Relaxed structures from a DFT study of a single Cu adatom at a close-packed step, with Mn in every second site of its edge, of Cu(100)

They can include metastable forms and reference structures, such as a clean host or a free molecule. Learned potentials proposed many of the starting structures, and made any amorphous part.

A clean slab (Cu78Mn2), relaxed in r2SCAN+rVV10 with the first 40 atoms held:
80
Lattice="10.0709 0 0 1.2589 11.4688 0 0 0 22.9" pbc="T T F"
Cu 1.259 7.6 2
Cu 3.777 7.6 2
Cu 6.294 7.6 2
Cu 8.812 7.6 2
Cu 1.259 10.087 2.391
Cu 3.777 10.087 2.391
Cu 6.294 10.087 2.391
Cu 8.812 10.087 2.391
Cu 2.518 1.105 2.782
Cu 5.035 1.105 2.782
Cu 7.553 1.105 2.782
Cu 10.071 1.105 2.782
Cu 2.518 3.593 3.172
Cu 5.035 3.593 3.172
Cu 7.553 3.593 3.172
Cu 10.071 3.593 3.172
Cu 2.518 6.08 3.563
Cu 5.035 6.08 3.563
Cu 7.553 6.08 3.563
Cu 10.071 6.08 3.563
Cu 2.518 8.567 3.954
Cu 5.035 8.567 3.954
Cu 7.553 8.567 3.954
Cu 10.071 8.567 3.954
Cu 2.518 11.054 4.345
Cu 5.035 11.054 4.345
Cu 7.553 11.054 4.345
Cu 10.071 11.054 4.345
Cu 1.259 2.073 4.736
Cu 3.777 2.073 4.736
Cu 6.294 2.073 4.736
Cu 8.812 2.073 4.736
Cu 1.259 4.56 5.127
Cu 3.777 4.56 5.127
Cu 6.294 4.56 5.127
Cu 8.812 4.56 5.127
Cu 1.259 7.047 5.517
Cu 3.777 7.047 5.517
Cu 6.294 7.047 5.517
Cu 8.812 7.047 5.517
Cu 1.26 9.535 5.921
Cu 3.776 9.538 5.922
Cu 6.295 9.535 5.921
Cu 8.812 9.538 5.922
Cu 2.518 0.537 6.317
Cu 5.037 0.539 6.313
Cu 7.553 0.536 6.317
Cu 10.072 0.539 6.314
Cu 2.517 3.021 6.7
Cu 5.037 3.019 6.701
Cu 7.553 3.02 6.7
Cu 10.073 3.019 6.701
Cu 2.514 5.508 7.079
Cu 5.041 5.506 7.08
Cu 7.549 5.507 7.079
Cu 10.076 5.506 7.079
Cu 2.532 8.001 7.466
Cu 5.022 7.999 7.466
Cu 7.568 8 7.466
Cu 10.057 7.998 7.466
Cu 2.523 10.542 7.916
Cu 5.03 10.534 7.912
Cu 7.558 10.54 7.915
Cu 10.065 10.533 7.912
Cu 1.26 1.533 8.239
Cu 3.777 1.516 8.235
Cu 6.295 1.532 8.238
Cu 8.812 1.515 8.235
Cu 1.261 4.011 8.61
Cu 3.778 3.973 8.602
Cu 6.297 4.01 8.61
Cu 8.813 3.972 8.601
Cu 3.778 6.426 8.971
Cu 8.813 6.424 8.971
Cu 1.261 6.5 8.999
Cu 6.296 6.499 8.999
Cu 1.26 8.963 9.283
Cu 6.295 8.962 9.283
Mn 8.813 8.946 9.55
Mn 3.777 8.95 9.55

A clean slab (Cu78Mn2), relaxed in PBEsol with the first 40 atoms held:
80
Lattice="10.08 0 0 1.26 11.4791 0 0 0 22.9206" pbc="T T F"
Cu 1.26 7.607 2.002
Cu 3.78 7.607 2.002
Cu 6.3 7.607 2.002
Cu 8.82 7.607 2.002
Cu 1.26 10.096 2.393
Cu 3.78 10.096 2.393
Cu 6.3 10.096 2.393
Cu 8.82 10.096 2.393
Cu 2.52 1.106 2.784
Cu 5.04 1.106 2.784
Cu 7.56 1.106 2.784
Cu 10.08 1.106 2.784
Cu 2.52 3.596 3.175
Cu 5.04 3.596 3.175
Cu 7.56 3.596 3.175
Cu 10.08 3.596 3.175
Cu 2.52 6.085 3.566
Cu 5.04 6.085 3.566
Cu 7.56 6.085 3.566
Cu 10.08 6.085 3.566
Cu 2.52 8.575 3.958
Cu 5.04 8.575 3.958
Cu 7.56 8.575 3.958
Cu 10.08 8.575 3.958
Cu 2.52 11.064 4.349
Cu 5.04 11.064 4.349
Cu 7.56 11.064 4.349
Cu 10.08 11.064 4.349
Cu 1.26 2.075 4.74
Cu 3.78 2.075 4.74
Cu 6.3 2.075 4.74
Cu 8.82 2.075 4.74
Cu 1.26 4.564 5.131
Cu 3.78 4.564 5.131
Cu 6.3 4.564 5.131
Cu 8.82 4.564 5.131
Cu 1.26 7.053 5.522
Cu 3.78 7.053 5.522
Cu 6.3 7.053 5.522
Cu 8.82 7.053 5.522
Cu 1.261 9.546 5.923
Cu 3.78 9.548 5.925
Cu 6.301 9.546 5.923
Cu 8.82 9.548 5.925
Cu 2.52 0.537 6.322
Cu 5.041 0.539 6.318
Cu 7.56 0.537 6.322
Cu 10.081 0.539 6.318
Cu 2.519 3.026 6.703
Cu 5.041 3.025 6.704
Cu 7.559 3.026 6.703
Cu 10.081 3.025 6.704
Cu 2.516 5.514 7.083
Cu 5.045 5.513 7.084
Cu 7.555 5.514 7.083
Cu 10.084 5.513 7.084
Cu 2.531 8.01 7.465
Cu 5.029 8.008 7.465
Cu 7.571 8.01 7.465
Cu 10.069 8.008 7.465
Cu 5.035 10.544 7.923
Cu 10.075 10.544 7.923
Cu 2.526 10.55 7.925
Cu 7.566 10.55 7.925
Cu 1.26 1.536 8.236
Cu 3.781 1.522 8.234
Cu 6.3 1.536 8.236
Cu 8.821 1.522 8.234
Cu 1.262 4.015 8.61
Cu 3.78 3.985 8.603
Cu 6.302 4.015 8.61
Cu 8.82 3.984 8.603
Cu 3.78 6.445 8.974
Cu 8.82 6.445 8.974
Cu 1.261 6.505 8.999
Cu 6.301 6.505 8.999
Cu 1.261 8.968 9.292
Cu 6.301 8.968 9.292
Mn 3.781 8.944 9.475
Mn 8.821 8.944 9.475

A clean slab (Cu78Mn2), relaxed in RPBE with the first 40 atoms held:
80
Lattice="10.3891 0 0 1.2986 11.8312 0 0 0 23.6236" pbc="T T F"
Cu 1.299 7.84 2.063
Cu 3.896 7.84 2.063
Cu 6.493 7.84 2.063
Cu 9.091 7.84 2.063
Cu 1.299 10.406 2.466
Cu 3.896 10.406 2.466
Cu 6.493 10.406 2.466
Cu 9.091 10.406 2.466
Cu 2.597 1.14 2.87
Cu 5.194 1.14 2.87
Cu 7.792 1.14 2.87
Cu 10.389 1.14 2.87
Cu 2.597 3.706 3.273
Cu 5.194 3.706 3.273
Cu 7.792 3.706 3.273
Cu 10.389 3.706 3.273
Cu 2.597 6.272 3.676
Cu 5.194 6.272 3.676
Cu 7.792 6.272 3.676
Cu 10.389 6.272 3.676
Cu 2.597 8.838 4.079
Cu 5.194 8.838 4.079
Cu 7.792 8.838 4.079
Cu 10.389 8.838 4.079
Cu 2.597 11.403 4.482
Cu 5.194 11.403 4.482
Cu 7.792 11.403 4.482
Cu 10.389 11.403 4.482
Cu 1.299 2.138 4.886
Cu 3.896 2.138 4.886
Cu 6.493 2.138 4.886
Cu 9.091 2.138 4.886
Cu 1.299 4.704 5.289
Cu 3.896 4.704 5.289
Cu 6.493 4.704 5.289
Cu 9.091 4.704 5.289
Cu 1.299 7.27 5.692
Cu 3.896 7.27 5.692
Cu 6.493 7.27 5.692
Cu 9.091 7.27 5.692
Cu 1.3 9.834 6.1
Cu 3.896 9.836 6.103
Cu 6.494 9.834 6.1
Cu 9.091 9.836 6.103
Cu 2.597 0.548 6.515
Cu 7.792 0.548 6.515
Cu 5.196 0.551 6.511
Cu 10.39 0.551 6.511
Cu 2.596 3.118 6.906
Cu 5.196 3.117 6.908
Cu 7.791 3.118 6.906
Cu 10.391 3.117 6.908
Cu 2.592 5.683 7.302
Cu 5.199 5.681 7.302
Cu 7.787 5.683 7.302
Cu 10.394 5.681 7.302
Cu 2.609 8.255 7.699
Cu 5.184 8.253 7.699
Cu 7.803 8.255 7.699
Cu 10.378 8.253 7.699
Cu 2.604 10.868 8.163
Cu 5.189 10.862 8.16
Cu 7.798 10.868 8.163
Cu 10.384 10.862 8.16
Cu 1.299 1.583 8.48
Cu 3.896 1.567 8.477
Cu 6.494 1.583 8.48
Cu 9.091 1.567 8.477
Cu 1.3 4.138 8.871
Cu 3.896 4.104 8.863
Cu 6.495 4.138 8.871
Cu 9.09 4.104 8.863
Cu 3.895 6.639 9.251
Cu 9.09 6.638 9.251
Cu 1.299 6.706 9.277
Cu 6.494 6.706 9.277
Cu 1.3 9.246 9.584
Cu 6.495 9.246 9.584
Mn 3.897 9.218 9.773
Mn 9.091 9.218 9.773
